Relaxed surfaces of SbBiS3 (Pnma)

Miller indices refer to the conventional cell with roughly a = 11.2 Å, b = 3.9 Å, c = 11.2 Å. A slab's termination, or an adsorbate's site, needn't be the most stable one. Unless it was free, the lattice is the bulk crystal's, which may come from another functional.

A (100) slab (4 Bi, 12 S and 4 Sb atoms), relaxed in r2SCAN+rVV10:
20
Lattice="3.9012 0 0 0 11.1352 0 0 0 25.1111" pbc="T T F"
S 2.926 2.092 7.223
Bi 0.975 0.389 8.022
S 0.975 4.946 8.073
Sb 2.926 3.779 9.179
S 2.926 9.636 9.192
Sb 0.975 7.566 10.078
S 0.975 1.398 10.343
S 2.926 6.167 11.061
Bi 2.926 10.798 11.534
S 0.975 8.907 12.169
S 2.926 3.339 12.942
Bi 0.975 5.23 13.577
S 0.975 0.599 14.05
S 2.926 6.965 14.768
Sb 2.926 1.998 15.033
S 0.975 4.069 15.919
Sb 0.975 9.346 15.932
S 2.926 10.513 17.038
Bi 2.926 5.956 17.089
S 0.975 7.66 17.888

A (301) slab (12 Bi, 36 S and 12 Sb atoms), relaxed in r2SCAN+rVV10:
60
Lattice="3.9012 0 0 0 35.3303 0 0 0 27.7407" pbc="T T F"
S 2.926 35.262 7.976
S 2.926 13.055 8.098
Bi 0.975 14.979 8.361
S 2.926 17.045 8.9
Bi 0.975 33.629 9.094
S 0.975 3.171 9.239
Sb 0.975 19.513 9.248
S 2.926 21.08 9.692
S 0.975 10.565 9.832
Sb 2.926 1.639 9.857
Sb 2.926 12.086 10.425
S 2.926 32.085 10.591
S 0.975 14.643 10.872
S 2.926 24.305 10.885
S 0.975 27.294 11.101
S 0.975 35.09 11.156
Bi 2.926 16.675 11.458
S 0.975 18.674 11.556
Bi 0.975 22.741 12.071
Sb 0.975 30.043 12.136
Sb 0.975 8.757 12.422
Sb 2.926 26.257 12.42
Bi 0.975 4.165 12.489
S 2.926 6.281 12.634
Bi 2.926 33.603 12.698
S 2.926 2.253 12.824
S 2.926 10.311 12.954
S 2.926 29.227 13.544
S 2.926 21.402 13.735
S 0.975 32.043 13.785
S 2.926 13.816 13.956
S 0.975 24.457 14.006
S 0.975 16.632 14.197
S 0.975 0.218 14.786
S 0.975 8.276 14.917
Bi 0.975 12.256 15.043
S 0.975 4.248 15.107
Sb 2.926 1.772 15.319
Bi 2.926 6.364 15.252
Sb 0.975 19.602 15.321
Sb 2.926 15.816 15.605
Bi 2.926 23.118 15.67
S 2.926 27.185 16.184
Bi 0.975 29.184 16.283
S 2.926 10.769 16.584
S 2.926 18.565 16.64
S 0.975 21.554 16.855
S 2.926 31.215 16.869
S 0.975 13.774 17.15
Sb 0.975 33.773 17.316
Sb 0.975 8.889 17.884
S 2.926 35.294 17.908
S 0.975 24.779 18.049
S 2.926 7.357 18.501
Sb 2.926 26.346 18.493
Bi 2.926 12.23 18.646
S 0.975 28.814 18.84
Bi 2.926 30.88 19.38
S 0.975 32.804 19.643
S 0.975 10.597 19.765

A (101) slab (8 Bi, 24 S and 8 Sb atoms), relaxed in r2SCAN+rVV10:
40
Lattice="3.9012 0 0 0 16.009 0 0 0 31.4738" pbc="T T F"
S 0.975 14.749 7.407
S 2.926 11.833 8.55
Sb 2.926 14.313 8.933
S 2.926 8.386 9.055
Sb 0.975 6.798 9.438
S 2.926 4.517 10.348
Bi 0.975 10.971 10.275
Bi 0.975 2.466 10.805
S 0.975 13.355 11.263
S 2.926 0.683 11.609
S 0.975 7.216 11.869
S 2.926 10.517 12.454
Bi 2.926 5.463 12.799
S 0.975 3.356 13.191
Bi 2.926 12.98 13.257
Sb 2.926 1.139 14.092
S 0.975 15.505 14.293
Sb 0.975 9.734 14.618
S 0.975 12.161 15.098
S 0.975 6.547 15.167
S 2.926 9.462 16.307
S 2.926 3.848 16.376
Sb 2.926 6.275 16.856
S 2.926 0.504 17.18
Sb 0.975 14.87 17.382
Bi 0.975 3.029 18.217
S 2.926 12.653 18.283
Bi 0.975 10.546 18.675
S 0.975 5.492 19.02
S 2.926 8.793 19.605
S 0.975 15.326 19.865
S 2.926 2.654 20.21
Bi 2.926 13.543 20.669
S 0.975 11.492 21.126
Bi 2.926 5.038 21.199
Sb 2.926 9.211 22.035
S 0.975 7.623 22.419
Sb 0.975 1.696 22.541
S 0.975 4.176 22.924
S 2.926 1.26 24.067

A (201) slab (12 Bi, 36 S and 12 Sb atoms), relaxed in r2SCAN+rVV10 with the first 38 atoms held:
60
Lattice="3.9012 0 0 0 25.0652 0 0 0 32.2081" pbc="T T F"
Bi 0.975 19.036 12.34
Sb 0.975 23.475 12.513
S 2.926 17.087 12.614
S 2.926 21.14 12.669
S 2.926 0.059 12.814
S 0.975 6.346 12.854
Bi 2.926 13.102 12.983
S 2.926 3.421 13.2
Sb 0.975 9.535 13.24
Sb 2.926 5.636 14.373
S 0.975 11.75 14.413
Bi 0.975 2.07 14.63
S 2.926 8.826 14.759
S 0.975 15.113 14.799
S 0.975 19.097 14.944
S 0.975 23.149 14.998
Sb 2.926 16.762 15.1
Bi 2.926 21.201 15.273
S 0.975 4.158 16.186
S 2.926 1.12 16.536
Bi 0.975 9.143 17.45
Sb 0.975 13.581 17.623
S 2.926 7.194 17.724
S 2.926 11.247 17.779
S 2.926 15.23 17.924
S 0.975 21.517 17.964
Bi 2.926 3.208 18.093
S 2.926 18.593 18.309
Sb 0.975 24.707 18.35
S 0.975 1.857 19.523
Sb 2.926 20.808 19.483
Bi 0.975 17.241 19.739
S 0.975 5.22 19.908
S 2.926 23.998 19.868
S 0.975 9.203 20.053
S 0.975 13.256 20.108
Sb 2.926 6.868 20.209
Bi 2.926 11.307 20.383
Bi 0.975 3.834 7.42
S 2.926 1.904 7.502
Sb 0.975 8.402 7.486
S 2.926 5.97 7.596
S 2.926 10.04 7.604
S 0.975 16.623 8.006
S 2.926 13.479 8.147
Sb 2.926 15.699 9.3
Bi 0.975 12.105 9.518
S 0.975 24.828 9.625
S 0.975 8.024 9.913
Sb 2.926 1.351 9.967
S 0.975 3.947 9.953
Bi 2.926 6.032 10.195
S 0.975 14.075 11.194
S 2.926 11.011 11.447
S 0.975 19.239 21.397
S 2.926 16.124 21.513
Bi 2.926 18.017 23.179
Sb 0.975 14.483 23.43
S 0.975 16.693 24.615
S 2.926 13.524 24.696
